Relaxed surfaces of CuAlSSe (Pna21)

Miller indices refer to the conventional cell with roughly a = 6.6 Å, b = 7.7 Å, c = 6.3 Å. A slab's termination, or an adsorbate's site, needn't be the most stable one. Unless it was free, the lattice is the bulk crystal's, which may come from another functional.

A (010) slab (8 Al, 8 Cu, 8 S and 8 Se atoms), relaxed in r2SCAN:
32
Lattice="6.2964 0 0 0 6.6299 0 0 0 27.7579" pbc="T T F"
Se 2.434 3.791 6.854
S 5.404 6.142 7.24
Cu 0.306 4.304 7.627
Al 3.366 5.563 7.955
Al 0.04 0.448 9.039
S 2.315 0.618 9.035
Cu 3.056 2.969 9.012
Se 5.513 2.714 9.097
Cu 3.122 5.961 10.749
S 2.321 3.804 11.048
Al 0.037 3.784 11.053
Se 5.526 6.043 11.051
Se 2.397 0.56 12.868
Al 3.204 2.816 12.894
S 5.485 2.829 12.921
Cu 6.283 0.683 13.03
Cu 6.283 3.998 14.727
S 5.485 6.144 14.837
Se 2.397 3.875 14.89
Al 3.204 6.131 14.864
Al 0.037 0.47 16.704
S 2.321 0.489 16.71
Se 5.526 2.728 16.707
Cu 3.122 2.646 17.009
Al 0.04 3.763 18.719
S 2.315 3.933 18.723
Se 5.513 6.029 18.661
Cu 3.056 6.284 18.746
Al 3.366 2.248 19.803
Cu 0.306 0.989 20.131
S 5.404 2.827 20.518
Se 2.434 0.476 20.903

A (010) slab (8 Al, 8 Cu, 8 S and 8 Se atoms), relaxed in r2SCAN:
32
Lattice="6.2964 0 0 0 6.6299 0 0 0 27.6226" pbc="T T F"
S 5.53 3.061 6.752
Se 2.309 0.656 7.131
Al 3.624 2.545 7.599
Cu 6.236 1.233 7.77
Cu 6.183 3.863 8.773
Se 2.349 3.929 9.036
S 5.491 6.143 9.028
Al 3.187 6.17 9.042
Al 0.065 0.484 10.892
S 2.349 0.472 10.943
Se 5.547 2.744 10.911
Cu 3.115 2.639 11
Cu 3.138 5.933 12.75
Al 0.072 3.809 12.898
S 2.354 3.782 12.865
Se 5.551 6.056 12.876
Se 2.403 0.574 14.747
Al 3.22 2.821 14.725
S 5.502 2.848 14.758
Cu 6.286 0.697 14.873
Cu 6.263 3.991 16.622
Se 2.398 3.886 16.712
Al 3.213 6.146 16.731
S 5.498 6.158 16.679
Al 0.039 0.46 18.58
S 2.342 0.487 18.595
Se 5.497 2.7 18.586
Cu 3.035 2.767 18.85
Cu 3.088 5.397 19.852
Al 0.476 4.085 20.024
Se 5.458 5.974 20.492
S 2.382 3.569 20.871

A (110) slab (12 Al, 12 Cu, 12 S and 12 Se atoms), relaxed in r2SCAN with the first 16 atoms held:
48
Lattice="6.2964 0 0 0 10.1283 0 0 0 28.3041" pbc="T T F"
Se 2.404 4.015 12.082
Cu 6.287 3.983 12.249
Al 3.219 1.822 12.573
S 5.5 1.847 12.559
Al 0.07 7.518 13.303
S 2.352 7.536 13.28
Al 3.219 5.501 13.772
S 5.5 5.484 13.795
S 2.352 1.044 14.516
Al 0.07 1.07 14.502
Cu 3.139 9.036 14.826
Se 5.552 9.004 14.993
Se 2.404 4.702 15.873
Cu 6.287 4.871 15.865
Cu 3.139 2.36 16.222
Se 5.552 2.529 16.214
Se 2.393 9.736 7.086
S 5.44 7.547 7.57
Cu 0.154 9.529 7.852
S 2.236 3.209 8.142
Al 3.484 8.166 8.44
S 5.419 1.227 8.578
Al 3.152 1.244 8.657
Al 0.457 2.874 9.438
S 2.295 6.633 9.533
Al 0.051 6.873 9.504
Cu 3.068 4.481 9.803
Se 5.445 4.73 10.034
Cu 0.004 0.713 10.694
Se 2.397 0.392 10.789
Cu 3.149 8.134 11.08
Se 5.573 8.398 11.184
Se 2.407 8.362 17.073
Cu 0.007 8.279 17.337
Al 3.218 6.184 17.619
S 5.496 6.152 17.56
S 2.324 1.699 18.246
Al 0.045 1.766 18.385
S 5.461 9.847 18.749
Al 3.158 9.792 18.912
Cu 3.34 3.386 19.302
S 2.322 5.376 19.53
Al 6.268 5.431 19.62
Se 5.557 3.186 20.087
Cu 0.211 8.597 20.316
Cu 3.305 7.135 20.606
Se 2.371 9.23 21.016
Se 5.512 6.775 21.362

A (100) slab (8 Al, 8 Cu, 8 S and 8 Se atoms), relaxed in r2SCAN:
32
Lattice="6.2964 0 0 0 7.6568 0 0 0 25.4588" pbc="T T F"
Se 5.693 0.88 6.896
S 5.476 4.73 7.285
Cu 3.556 0.974 7.752
S 2.272 2.767 8.117
Al 6.235 2.763 8.131
Al 3.458 4.629 8.1
Se 2.31 6.666 8.385
Cu 6.093 6.703 8.386
Cu 3.134 2.889 10.239
Se 5.547 2.932 10.473
S 5.461 6.749 10.608
Al 3.178 6.831 10.62
Al 0.033 0.952 11.547
S 2.325 1.056 11.534
Se 2.378 4.817 11.651
Cu 6.254 4.929 11.764
Cu 3.105 1.101 13.695
Se 5.526 0.989 13.808
Al 3.182 4.781 13.912
S 5.473 4.884 13.925
Al 0.029 3.003 14.839
S 2.312 2.92 14.851
Se 2.399 6.761 14.986
Cu 6.282 6.718 15.22
Se 5.458 2.837 17.074
Cu 2.944 2.875 17.073
Al 3.087 6.591 17.328
S 5.42 6.596 17.342
Al 0.31 0.801 17.359
Cu 0.408 4.802 17.707
S 2.328 0.902 18.174
Se 2.545 4.709 18.563

A (210) slab (16 Al, 16 Cu, 16 S and 16 Se atoms), relaxed in r2SCAN with the first 24 atoms held:
64
Lattice="6.2964 0 0 0 16.6872 0 0 0 25.6795" pbc="T T F"
Al 3.219 16.456 10.906
S 5.5 16.485 10.9
Se 2.404 2.009 11.096
Cu 6.287 1.928 11.246
Cu 3.139 6.213 11.506
Se 5.552 6.377 11.549
Se 2.404 8.552 11.876
Cu 6.287 8.716 11.919
Cu 3.139 13 12.179
Se 5.552 12.92 12.329
S 2.352 15.131 12.525
Al 0.07 15.16 12.519
Al 3.219 2.919 13.154
S 5.5 2.895 13.171
Al 0.07 4.983 13.313
S 2.352 5.007 13.296
Al 3.219 9.43 13.948
S 5.5 9.458 13.942
Se 2.404 11.67 14.138
Cu 6.287 11.589 14.288
Cu 3.139 15.874 14.548
Se 5.552 16.037 14.591
Se 2.404 1.525 14.918
Cu 6.287 1.689 14.961
S 5.46 0.228 6.825
S 2.25 2.379 6.981
Al 3.567 0.791 7.804
S 5.449 6.736 7.923
Al 0.443 1.595 8.008
Se 2.367 8.925 8.142
Se 5.686 13.498 8.28
Se 2.392 15.657 8.775
Cu 6.252 15.845 8.768
Al 3.483 7.032 8.929
Cu 0.113 8.542 8.881
Cu 3.152 3.02 9.006
Cu 3.556 13.451 9.138
Se 5.54 3.196 9.268
S 2.346 5.198 9.493
Al 0.093 5.467 9.506
Al 3.157 10.024 10.127
Al 6.258 12.22 10.149
S 5.438 10.062 10.17
S 2.268 12.077 10.267
Cu 3.067 5.876 15.342
Se 5.522 5.935 15.292
S 2.345 8.082 15.523
Al 0.042 8.205 15.698
S 5.448 12.518 16.189
S 2.298 14.565 16.246
Al 3.146 12.414 16.338
Al 0.024 14.559 16.363
Cu 0.406 4.378 16.673
S 5.434 2.566 16.944
Al 3.099 2.649 16.998
Cu 3.35 9.374 17.113
Cu 0.256 10.903 17.328
Se 2.533 4.834 17.433
Cu 3.255 16.009 17.633
Al 0.255 0.889 17.819
Se 5.552 8.828 17.772
Se 2.416 11.255 18.184
Se 5.498 15.578 18.373
S 2.318 1.152 18.531

A (110) slab (24 Al, 24 Cu, 24 S and 24 Se atoms), relaxed in r2SCAN:
96
Lattice="6.2964 0 0 0 20.2566 0 0 0 29.5334" pbc="T T F"
Se 2.436 0.429 6.845
Se 5.556 18.244 7.169
Cu 0.245 0.093 7.617
Cu 3.42 18.829 7.932
Se 2.453 4.009 8.153
Se 2.312 14.121 8.362
Al 3.131 1.717 8.615
S 5.469 1.785 8.712
S 5.433 11.901 8.827
Cu 0.249 3.724 8.887
Cu 0.057 13.931 9.179
Al 6.252 17.797 9.3
S 2.299 7.469 9.485
S 2.255 17.729 9.511
Al 3.422 12.482 9.562
Al 3.135 5.401 9.899
S 5.43 5.408 9.856
Al 3.127 15.751 9.946
S 5.401 15.738 10.035
Al 0.377 7.124 10.482
Al 0.059 1.065 10.651
S 2.335 1.117 10.706
S 2.312 10.957 10.75
Al 0.049 11.156 10.732
Cu 3.137 19.25 10.957
Cu 3.09 8.816 11.116
Se 5.531 19.154 11.193
Se 5.49 8.979 11.307
Cu 6.292 4.932 11.943
Cu 6.253 15.025 12.025
Se 2.388 4.695 12.085
Se 2.375 14.849 12.084
Cu 3.112 12.519 12.24
Se 5.554 2.564 12.406
Se 5.546 12.636 12.433
Cu 3.154 2.304 12.455
Se 2.4 18.508 13.282
Se 2.384 8.32 13.394
Cu 6.279 18.486 13.42
Cu 6.26 8.303 13.558
Al 3.204 6.109 13.831
S 5.485 6.15 13.787
Al 3.212 16.34 13.788
S 5.495 16.335 13.763
S 2.365 11.883 14.414
Al 0.058 1.746 14.514
S 2.345 1.739 14.527
Al 0.079 11.834 14.53
Al 3.227 9.865 15.004
Al 3.206 19.953 15.019
S 5.493 19.96 15.007
S 5.513 9.816 15.12
Al 0.064 5.359 15.746
S 2.337 15.549 15.747
Al 0.056 15.59 15.703
S 2.347 5.364 15.77
Cu 3.112 13.396 15.975
Cu 3.131 3.213 16.113
Se 5.532 13.379 16.139
Se 5.548 3.191 16.252
Se 2.398 9.063 17.101
Se 2.406 19.135 17.127
Cu 0.006 19.395 17.079
Cu 6.26 9.18 17.293
Se 5.523 6.85 17.45
Se 5.536 17.004 17.448
Cu 3.104 6.674 17.508
Cu 3.144 16.767 17.59
Se 2.342 12.72 18.226
Se 2.382 2.545 18.34
Cu 6.238 12.883 18.417
Cu 6.285 2.449 18.576
S 5.484 0.326 18.828
Al 3.198 10.543 18.801
S 5.46 10.742 18.784
Al 3.207 0.377 18.882
Al 3.526 14.575 19.051
S 2.253 5.961 19.499
Al 6.275 5.948 19.587
Al 6.283 16.298 19.634
S 2.282 16.291 19.678
S 5.403 3.971 20.023
Al 0.274 9.217 19.971
S 5.447 14.23 20.048
Al 3.104 3.902 20.233
Cu 3.206 7.768 20.354
Cu 3.397 17.975 20.647
S 2.284 9.799 20.706
S 2.32 19.914 20.822
Al 6.28 19.982 20.919
Se 5.46 7.578 21.171
Se 5.601 17.69 21.38
Cu 0.272 2.87 21.601
Cu 3.393 1.35 21.917
Se 2.408 3.455 22.364
Se 5.584 1.013 22.689

A (210) slab (32 Al, 32 Cu, 32 S and 32 Se atoms), relaxed in r2SCAN:
128
Lattice="6.2964 0 0 0 33.3745 0 0 0 26.4672" pbc="T T F"
S 5.418 0.243 6.936
S 2.243 2.38 7.125
S 5.443 23.489 7.808
Al 3.553 0.802 7.98
S 5.456 6.668 7.99
Se 2.328 25.749 8.012
Al 0.406 1.619 8.091
Se 2.353 8.903 8.169
Se 5.572 13.271 8.259
Se 5.643 30.227 8.314
Se 2.402 15.692 8.632
Al 3.397 23.74 8.58
Cu 0.085 25.293 8.758
Al 3.478 7.028 8.948
Cu 0.108 8.496 8.928
Se 5.672 19.741 8.909
Cu 6.218 32.546 8.856
Se 2.355 32.372 8.963
Cu 3.419 13.633 9.117
Cu 3.139 2.988 9.186
Cu 3.519 30.19 9.196
Cu 0.195 15.175 9.299
Al 6.218 21.934 9.297
S 2.255 21.988 9.26
Se 5.536 3.14 9.462
S 2.35 5.173 9.541
Al 0.095 5.431 9.594
Cu 3.531 20.194 9.634
Al 3.127 26.736 10.029
S 5.406 26.795 10.079
Al 6.239 28.933 10.148
Al 3.149 10.032 10.154
S 5.427 10.017 10.211
Al 6.283 12.186 10.159
S 2.292 12.071 10.296
S 2.245 28.789 10.316
Al 3.191 16.334 10.699
S 5.491 16.508 10.847
Se 2.369 18.631 11.009
Cu 6.206 18.72 11.028
S 5.461 33.177 11.003
Al 3.177 33.128 11.117
Cu 3.129 22.896 11.172
Se 2.376 1.986 11.304
Cu 3.138 6.27 11.437
Se 5.547 23.018 11.394
Cu 6.255 1.906 11.491
Se 5.574 6.309 11.637
Cu 6.246 25.373 11.687
Se 2.375 25.228 11.755
Se 2.4 8.541 11.904
Cu 6.277 8.727 11.897
Cu 3.149 13.054 12.189
Cu 3.129 29.732 12.208
Se 5.559 12.941 12.35
Al 0.086 15.177 12.426
Se 5.529 29.638 12.353
S 2.364 15.197 12.523
Al 0.038 31.851 12.639
S 2.32 31.822 12.719
Al 3.236 19.58 12.964
S 5.525 19.512 13.11
Al 0.078 21.59 13.12
S 2.361 21.702 13.073
Al 3.227 2.999 13.347
S 5.509 2.887 13.395
S 2.377 5.077 13.357
Al 0.088 5.009 13.503
S 5.469 26.142 13.748
Al 3.186 26.113 13.828
S 5.512 9.392 13.944
Al 3.234 9.412 14.041
Se 2.411 11.648 14.117
Se 2.381 28.326 14.114
Cu 0.001 11.535 14.279
Cu 6.277 28.232 14.259
Cu 3.129 15.863 14.57
Se 5.548 16.048 14.563
Se 5.523 32.736 14.712
Se 2.425 18.28 14.83
Cu 3.098 32.591 14.781
Cu 6.286 18.319 15.03
Cu 3.106 22.684 14.976
Se 2.399 1.572 15.073
Se 5.524 22.603 15.163
Cu 6.277 1.693 15.295
Al 0.029 24.836 15.35
Cu 3.058 5.87 15.439
Se 5.517 5.958 15.458
S 2.312 24.787 15.464
S 2.343 8.081 15.62
Al 0.043 8.255 15.768
S 5.44 12.518 16.171
S 5.393 29.175 16.151
Al 3.135 12.403 16.308
Al 0.001 14.557 16.313
S 2.279 14.572 16.256
Al 3.091 29.031 16.319
S 2.257 31.169 16.388
Al 6.275 31.228 16.438
Cu 0.383 4.396 16.833
Al 3.243 19.158 16.873
S 5.498 19.417 16.926
Se 2.388 21.449 17.005
S 5.403 2.601 17.207
Al 3.069 2.655 17.17
Cu 3.343 9.414 17.168
Cu 6.288 21.602 17.281
Cu 0.371 27.774 17.271
Cu 0.27 10.957 17.35
Cu 3.256 16.093 17.539
Al 0.329 17.561 17.519
Se 5.503 25.591 17.505
Se 2.524 4.848 17.558
Cu 3.07 25.418 17.611
Cu 3.233 32.671 17.709
Se 5.55 8.897 17.835
Al 0.249 0.85 17.887
Se 2.424 11.318 18.208
Se 2.495 27.736 18.153
Se 5.502 15.686 18.298
Al 3.554 22.97 18.377
S 2.308 17.921 18.477
Al 0.405 23.787 18.488
Se 5.476 32.215 18.455
S 2.295 1.1 18.659
S 5.392 22.209 19.342
S 2.27 24.346 19.532
